Relaxed surfaces of GaMo4Te4Se4 (F-43m)

Miller indices refer to the conventional cell with roughly a = 10.8 Å. A slab's termination, or an adsorbate's site, needn't be the most stable one. Unless it was free, the lattice is the bulk crystal's, which may come from another functional.

A (331) slab (5 Ga, 20 Mo, 20 Se and 20 Te atoms, net moment 4 μB), relaxed in r2SCAN+rVV10 with the first 28 atoms held:
65
Lattice="7.5541 0 0 -3.5891 16.3909 0 0 0 28.3411" pbc="T T F"
Mo 2.435 10.199 11.653
Mo -2.229 10.258 11.674
Mo 3.801 1.515 12.203
Te -1.614 7.442 12.299
Te 1.789 7.434 12.293
Se 0.182 15.438 12.269
Te 3.955 15.421 12.543
Mo 3.962 12.472 12.578
Ga 3.87 6.022 12.659
Te 0.112 10.159 13.405
Se 1.841 2.182 13.549
Se 5.798 2.215 13.5
Se 3.862 10.249 13.682
Mo -1.269 16.216 14.109
Mo 1.621 16.276 14.13
Se 0.067 5.064 14.725
Mo 0.097 7.533 14.659
Te -1.915 13.451 14.75
Te 2.236 13.46 14.755
Mo 3.847 2.098 15.034
Te 3.84 5.048 15
Ga 0.166 12.039 15.115
Te 3.962 16.176 15.862
Se 2.094 8.232 15.956
Se 5.691 8.199 16.005
Se 0.158 16.266 16.138
Mo 6.17 5.842 16.565
Mo 1.506 5.902 16.587
Se 0.042 3.169 7.563
Mo 0.057 5.618 7.707
Te 3.909 14.17 8.377
Se 2.121 6.442 8.687
Se 5.562 6.458 8.707
Mo 1.425 4.127 9.432
Mo 6.237 4.134 9.442
Se 3.903 9.572 9.746
Te 2.087 1.43 9.832
Te 5.514 1.451 9.821
Te 0.1 9.449 9.968
Mo 3.888 12.041 10.022
Ga 3.977 16.203 10.02
Mo 0.073 6.509 10.197
Te 3.826 4.069 10.968
Se -1.568 12.596 11.137
Se 1.848 12.58 11.233
Se 0.063 4.327 11.445
Se 3.927 11.052 17.007
Mo 3.937 13.566 17.018
Te 2.069 3.062 17.195
Te 5.586 3.056 17.166
Mo 0.146 8.139 17.511
Te 0.149 11.029 17.458
Ga 0.055 1.513 17.858
Se -1.539 14.157 18.299
Se 1.861 14.174 18.301
Te 3.843 5.832 18.368
Se 0.04 5.903 18.608
Mo -2.211 11.826 18.832
Mo 2.509 11.832 18.829
Ga 3.903 8.194 19.121
Mo 3.939 14.128 19.567
Te -1.496 9.232 19.794
Te 1.751 9.25 19.79
Te 0.006 0.361 20.191
Se 3.925 12.013 20.875
